Relaxed surfaces of As2GeTe4 (R-3m)

Miller indices refer to the conventional cell with roughly a = 4.1 Å, c = 39.9 Å. A slab's termination, or an adsorbate's site, needn't be the most stable one. Unless it was free, the lattice is the bulk crystal's, which may come from another functional.

A (0001) slab (As2GeTe4), relaxed in r2SCAN+rVV10:
7
Lattice="4.094 0 0 -2.047 3.5455 0 0 0 24.5626" pbc="T T F"
Te 0 0 7.137
As 0 2.364 8.683
Te 2.047 1.182 10.543
Ge 0 0 12.281
Te 0 2.364 14.019
As 2.047 1.182 15.879
Te 0 0 17.426
